Relaxed surfaces of PdF4 (Fdd2)

Miller indices refer to the conventional cell with roughly a = 9.3 Å, b = 9.2 Å, c = 5.8 Å. A slab's termination, or an adsorbate's site, needn't be the most stable one. Unless it was free, the lattice is the bulk crystal's, which may come from another functional.

A (011) slab (40 F and 10 Pd atoms), relaxed in r2SCAN with the first 20 atoms held:
50
Lattice="5.5328 0 0 0 9.1565 0 0 0 26.5017" pbc="T T F"
Pd 4.261 2.289 11.131
Pd 1.495 4.578 11.131
F 0.248 3.338 11.958
F 3.015 3.53 11.958
F 0.298 7.905 12.076
F 3.064 8.119 12.076
F 4.312 1.24 12.86
F 1.546 5.627 12.86
F 1.629 1.038 12.958
F 4.395 5.83 12.958
Pd 3.011 0 13.599
Pd 0.245 6.867 13.599
F 1.765 7.916 14.426
F 4.531 8.108 14.426
F 1.814 3.327 14.544
F 4.58 3.54 14.544
F 3.062 1.049 15.328
F 0.296 5.819 15.328
F 0.379 1.251 15.426
F 3.145 5.616 15.426
F 2.834 7.858 7.125
F 0.068 8.166 7.125
F 4.152 1.042 7.999
F 1.258 1.194 8.011
F 4.025 5.674 8.011
F 1.385 5.825 7.999
Pd 5.531 0.021 8.653
Pd 2.764 6.846 8.653
F 4.22 7.926 9.479
F 1.454 8.098 9.479
F 4.327 3.324 9.616
F 1.561 3.543 9.616
F 0.016 1.034 10.412
F 2.782 5.834 10.412
F 2.877 1.253 10.498
F 0.111 5.614 10.498
Pd 1.769 2.283 16.06
Pd 4.535 4.584 16.06
F 3.273 3.351 16.901
F 0.507 3.516 16.901
F 1.966 7.427 17.524
F 4.733 8.597 17.524
F 1.864 1.152 17.713
F 4.63 5.716 17.713
Pd 3.693 7.241 18.583
Pd 0.927 8.783 18.583
F 0.043 0.867 19.637
F 2.809 6.001 19.637
F 5.468 7.357 19.56
F 2.702 8.667 19.56

A (010) slab (24 F and 6 Pd atoms), relaxed in r2SCAN:
30
Lattice="5.4176 0 0 -2.3203 4.8956 0 0 0 29.0554" pbc="T T F"
F 1.762 3.171 7.653
F 0.103 0.521 7.918
F 2.924 0.471 8.581
Pd 2.11 4.397 8.981
F 3.79 3.22 9.375
F 1.079 3.076 10.169
F 4.891 0.808 10.45
Pd -0.646 2.72 10.961
F -0.747 4.467 11.583
F 3.06 2.131 11.803
F 1.865 4.43 12.538
F 0.348 2.133 12.554
Pd 2.074 2.793 13.355
F 3.664 3.312 14.137
F 2.2 0.943 14.171
F 4.824 0.864 14.919
F 1.04 3.391 14.884
Pd 3.234 0.346 15.701
F 3.025 1.982 16.517
F -0.812 4.581 16.502
F 1.9 4.579 17.253
F 0.414 2.019 17.473
Pd 0.514 0.272 18.094
F 3.731 3.256 18.605
F 2.239 0.628 18.886
F 4.95 0.772 19.68
Pd 3.27 1.95 20.075
F 1.763 2.919 20.475
F -1.057 2.969 21.138
F 2.922 0.723 21.403

A (101) slab (40 F and 10 Pd atoms), relaxed in r2SCAN with the first 18 atoms held:
50
Lattice="5.4176 0 0 0 9.428 0 0 0 26.4065" pbc="T T F"
Pd 3.502 2.357 11.216
Pd 0.793 4.714 11.216
F 1.814 3.219 11.923
F 4.523 3.852 11.923
F 1.756 7.913 12.036
F 4.465 8.586 12.036
F 3.586 1.495 13.044
F 0.878 5.576 13.044
F 0.801 0.842 13.145
F 3.51 6.229 13.145
Pd 4.662 0 13.664
Pd 1.954 7.071 13.664
F 0.265 7.933 14.371
F 2.974 8.566 14.371
F 0.207 3.199 14.483
F 2.916 3.872 14.483
F 4.747 0.862 15.492
F 2.038 6.209 15.492
F 4.893 7.941 7.164
F 2.184 8.558 7.164
F 3.86 0.894 8.197
F 1.251 1.378 8.184
F 3.96 5.693 8.184
F 1.151 6.177 8.197
Pd 2.345 0.019 8.76
Pd 5.054 7.052 8.76
F 3.464 7.984 9.509
F 0.755 8.515 9.509
F 3.307 3.209 9.603
F 0.598 3.862 9.603
F 2.43 0.871 10.598
F 5.138 6.2 10.598
F 5.051 1.504 10.7
F 2.342 5.567 10.7
F 1.961 1.394 15.626
F 4.67 5.677 15.626
Pd 0.435 2.324 16.099
Pd 3.144 4.747 16.099
F 4.212 3.274 16.824
F 1.503 3.797 16.824
F 0.31 7.706 17.511
F 3.019 8.793 17.511
F 0.487 1.29 17.826
F 3.196 5.781 17.826
Pd 4.032 7.438 18.595
Pd 1.324 9.061 18.595
F 2.245 7.562 19.541
F 4.954 8.937 19.541
F 2.242 0.808 19.692
F 4.951 6.263 19.692

A (010) slab (24 F and 6 Pd atoms), relaxed in r2SCAN:
30
Lattice="5.5328 0 0 -2.5 4.9358 0 0 0 28.2065" pbc="T T F"
F 0.784 1.941 7.301
F 2.445 4.594 7.578
F 3.811 2.019 8.163
Pd -0.194 1.111 8.623
F 1.617 0.131 9.036
F 0.491 2.665 9.79
F 4.311 0.157 10.082
Pd 0.033 4.368 10.588
F -1.583 3.69 11.204
F 2.283 1.235 11.423
F -0.332 1.328 12.124
F 1.028 3.705 12.156
Pd 1.225 1.858 12.949
F 1.461 0.206 13.738
F 2.962 2.54 13.756
F 4.228 0.206 14.468
F 0.196 2.54 14.451
Pd 3.992 1.858 15.257
F 2.434 1.328 16.082
F -1.739 3.705 16.05
F -0.483 1.235 16.784
F 1.184 3.69 17.002
Pd 2.799 4.368 17.618
F 1.544 0.157 18.125
F 3.257 2.665 18.416
F 4.384 0.131 19.171
Pd 2.572 1.111 19.584
F 1.045 2.019 20.043
F -0.322 4.594 20.629
F 3.55 1.941 20.905
